Relaxed structures: P63/mmc CaIn2P2(0001) on Pbam Pb3O4(110)

6 cells of CaIn2P2(0001) on 2 of Pb3O4(110), with [1-100] along [001]; the film is strained by −0.9% and −1.6% in the plane and +0.8% along its normal. The learned potential PET-MAD placed the film on the substrate, for up to three pairs of terminations. DFT then relaxed up to 6 Å on each side of the interface, with the rest of the substrate held and the rest of the film rigid, and the same atoms of each slab alone.

The interface (18 Ca, 36 In, 64 O, 36 P and 48 Pb atoms), relaxed in r2SCAN+rVV10:
202
Lattice="6.878 0 0 0 12.0012 0 0 0 60.48" pbc="T T F"
O 3.436 10.559 7.125
O 6.875 10.559 7.125
Pb 1.721 3.037 7.262
Pb 5.16 3.037 7.262
Pb 1.718 9.082 7.342
Pb 5.157 9.082 7.342
O 1.721 5.42 7.619
O 5.16 5.42 7.619
O 1.72 1.005 8.59
O 5.159 1.005 8.59
O 0.003 3.388 8.719
O 3.442 3.388 8.719
Pb 0.001 5.602 8.959
Pb 3.44 5.602 8.959
Pb 3.438 11.629 8.95
Pb 6.877 11.629 8.95
O 0 7.763 9.231
O 3.439 7.763 9.231
O 1.717 10.24 9.377
O 5.156 10.24 9.377
O 1.72 5.706 10.411
O 5.159 5.706 10.411
Pb 1.72 2.165 10.739
Pb 5.159 2.165 10.739
Pb 1.719 8.104 10.786
Pb 5.158 8.104 10.786
O 0.001 0.591 10.886
O 3.44 0.591 10.886
O 0 6.723 12.685
O 3.439 6.723 12.685
Pb 1.72 11.207 12.803
Pb 5.159 11.207 12.803
Pb 1.72 5.146 12.89
Pb 5.159 5.146 12.89
O 1.72 1.618 13.184
O 5.159 1.618 13.184
O 1.72 9.086 14.195
O 5.159 9.086 14.195
O 0 11.577 14.349
O 3.439 11.577 14.349
Pb 0 1.723 14.602
Pb 3.439 1.723 14.602
Pb 0 7.724 14.602
Pb 3.439 7.724 14.602
O 0 3.872 14.854
O 3.439 3.872 14.854
O 1.72 6.362 15.008
O 5.159 6.362 15.008
O 1.72 1.829 16.019
O 5.159 1.829 16.019
Pb 1.72 10.302 16.313
Pb 5.159 10.302 16.313
Pb 1.72 4.242 16.4
Pb 5.159 4.242 16.4
O 0 8.726 16.519
O 3.439 8.726 16.519
O 0 2.861 18.291
O 3.439 2.861 18.291
Pb 1.72 7.345 18.41
Pb 5.159 7.345 18.41
Pb 1.72 1.284 18.496
Pb 5.159 1.284 18.496
O 1.72 9.757 18.791
O 5.159 9.757 18.791
O 1.72 5.224 19.802
O 5.159 5.224 19.802
O 0 7.715 19.956
O 3.439 7.715 19.956
Pb 0 3.862 20.208
Pb 3.439 3.862 20.208
Pb 0 9.863 20.208
Pb 3.439 9.863 20.208
O 0 0.009 20.461
O 3.439 0.009 20.461
O 1.72 2.5 20.615
O 5.159 2.5 20.615
O 1.72 9.968 21.626
O 5.159 9.968 21.626
Pb 1.72 6.44 21.92
Pb 5.159 6.44 21.92
Pb 1.72 0.38 22.007
Pb 5.159 0.38 22.007
O 0 4.864 22.125
O 3.439 4.864 22.125
Pb 1.777 3.514 23.914
Pb 5.146 3.554 23.877
O 0.019 10.944 23.864
O 3.485 10.976 23.903
Pb 1.751 9.387 24.049
Pb 5.184 9.387 24.032
O 1.817 5.786 24.478
O 5.067 5.797 24.459
O 0.013 3.504 25.348
O 1.763 1.297 25.442
O 5.19 1.294 25.455
O 3.447 3.739 25.728
Pb 0.03 11.943 25.8
Pb 3.433 5.983 25.898
O 0.052 8.291 25.942
Pb 3.481 11.949 25.878
O 3.469 8.186 26.011
Pb 0.015 5.89 26.092
O 1.745 10.608 26.209
O 5.208 10.598 26.29
Pb 1.684 2.724 27.195
Pb 5.234 2.809 27.151
Pb 5.222 8.626 27.454
Pb 1.732 8.678 27.468
O 4.757 6.008 27.64
O 2.059 6.225 27.675
O 0.098 0.829 27.81
O 3.498 1.385 27.886
In 3.454 5.965 29.334
In 0.061 4.132 29.647
In 0.089 0.092 29.744
In 3.517 9.93 29.735
In 3.553 1.813 29.95
In 0.13 7.976 29.995
P 2.454 3.987 30.762
P 5.747 6.01 30.94
P 5.848 10.088 30.916
P 5.864 2.044 30.973
P 2.476 7.871 30.984
P 2.344 11.881 30.99
Ca 1.26 1.997 32.737
Ca 4.696 4.012 32.742
Ca 1.253 5.931 32.718
Ca 4.707 7.991 32.771
Ca 1.278 9.927 32.775
Ca 4.699 11.988 32.79
P 3.558 1.974 34.544
P 0.119 3.974 34.544
P 3.558 5.975 34.544
P 0.119 7.975 34.544
P 3.558 9.975 34.544
P 0.119 11.975 34.544
In 5.856 1.975 35.736
In 2.417 3.975 35.736
In 5.856 5.976 35.736
In 2.417 7.976 35.736
In 5.856 9.976 35.736
In 2.417 11.976 35.736
In 5.857 1.977 38.516
In 2.418 3.977 38.516
In 5.857 5.978 38.516
In 2.418 7.978 38.516
In 5.857 9.978 38.516
In 2.418 11.978 38.516
P 3.559 1.977 39.711
P 0.12 3.977 39.711
P 3.559 5.978 39.711
P 0.12 7.978 39.711
P 3.559 9.978 39.711
P 0.12 11.978 39.711
Ca 1.265 1.978 41.517
Ca 4.704 3.978 41.517
Ca 1.265 5.979 41.517
Ca 4.704 7.979 41.517
Ca 1.265 9.979 41.517
Ca 4.704 11.979 41.517
P 5.848 1.977 43.322
P 2.409 3.977 43.322
P 5.848 5.977 43.322
P 2.409 7.977 43.322
P 5.848 9.978 43.322
P 2.409 11.978 43.322
In 3.55 1.975 44.517
In 0.111 3.975 44.517
In 3.55 5.976 44.517
In 0.111 7.976 44.517
In 3.55 9.976 44.517
In 0.111 11.976 44.517
In 3.548 1.974 47.297
In 0.109 3.974 47.297
In 3.548 5.974 47.297
In 0.109 7.975 47.297
In 3.548 9.975 47.297
In 0.109 11.975 47.297
P 5.847 1.974 48.492
P 2.408 3.974 48.492
P 5.847 5.974 48.492
P 2.408 7.974 48.492
P 5.847 9.975 48.492
P 2.408 11.975 48.492
Ca 1.267 1.976 50.33
Ca 4.706 3.976 50.33
Ca 1.267 5.976 50.33
Ca 4.706 7.976 50.33
Ca 1.267 9.977 50.33
Ca 4.706 11.977 50.33
P 3.563 1.975 52.073
P 0.124 3.975 52.073
P 3.563 5.975 52.073
P 0.124 7.975 52.073
P 3.563 9.976 52.073
P 0.124 11.976 52.073
In 5.862 1.974 53.34
In 2.424 3.974 53.34
In 5.862 5.974 53.34
In 2.424 7.975 53.34
In 5.862 9.975 53.34
In 2.424 11.975 53.34

The strained slab of P63/mmc CaIn2P2(0001) alone (18 Ca, 36 In and 36 P atoms), relaxed in r2SCAN+rVV10:
90
Lattice="6.878 0 0 0 12.0012 0 0 0 38.4" pbc="T T F"
In 0.04 11.734 6.894
In 3.651 6.136 6.999
In 0.128 7.962 7.118
In 3.567 1.966 8.071
In 0.08 3.98 8.095
In 3.604 9.939 8.133
P 5.959 1.792 8.652
P 2.493 4.091 8.674
P 2.261 11.971 8.667
P 5.836 6.008 8.792
P 2.386 7.928 8.771
P 5.938 9.973 8.809
Ca 1.293 6.046 10.546
Ca 4.738 7.925 10.537
Ca 1.26 1.933 10.645
Ca 4.704 4.033 10.622
Ca 1.231 9.923 10.568
Ca 4.766 11.926 10.619
P 3.575 1.962 12.39
P 0.136 3.962 12.39
P 3.575 5.963 12.39
P 0.136 7.963 12.39
P 3.575 9.963 12.39
P 0.136 11.963 12.39
In 5.873 1.963 13.583
In 2.434 3.963 13.583
In 5.873 5.964 13.583
In 2.434 7.964 13.583
In 5.873 9.964 13.583
In 2.434 11.964 13.583
In 5.874 1.965 16.363
In 2.435 3.965 16.363
In 5.874 5.966 16.363
In 2.435 7.966 16.363
In 5.874 9.966 16.363
In 2.435 11.966 16.363
P 3.576 1.965 17.558
P 0.138 3.966 17.558
P 3.576 5.966 17.558
P 0.138 7.966 17.558
P 3.576 9.966 17.558
P 0.138 11.966 17.558
Ca 1.282 1.966 19.363
Ca 4.721 3.966 19.363
Ca 1.282 5.966 19.363
Ca 4.721 7.967 19.363
Ca 1.282 9.967 19.363
Ca 4.721 11.967 19.363
P 5.865 1.965 21.169
P 2.426 3.965 21.169
P 5.865 5.965 21.169
P 2.426 7.965 21.169
P 5.865 9.966 21.169
P 2.426 11.966 21.169
In 3.567 1.963 22.363
In 0.128 3.963 22.363
In 3.567 5.964 22.363
In 0.128 7.964 22.363
In 3.567 9.964 22.363
In 0.128 11.964 22.363
In 3.565 1.962 25.143
In 0.126 3.962 25.143
In 3.565 5.962 25.143
In 0.126 7.963 25.143
In 3.565 9.963 25.143
In 0.126 11.963 25.143
P 5.864 1.962 26.339
P 2.425 3.962 26.339
P 5.864 5.962 26.339
P 2.425 7.962 26.339
P 5.864 9.963 26.339
P 2.425 11.963 26.339
Ca 1.284 1.964 28.176
Ca 4.723 3.964 28.176
Ca 1.284 5.964 28.176
Ca 4.723 7.965 28.176
Ca 1.284 9.965 28.176
Ca 4.723 11.965 28.176
P 3.58 1.963 29.92
P 0.141 3.963 29.92
P 3.58 5.963 29.92
P 0.141 7.963 29.92
P 3.58 9.963 29.92
P 0.141 11.964 29.92
In 5.88 1.962 31.187
In 2.441 3.962 31.187
In 5.88 5.962 31.187
In 2.441 7.963 31.187
In 5.88 9.963 31.187
In 2.441 11.963 31.187
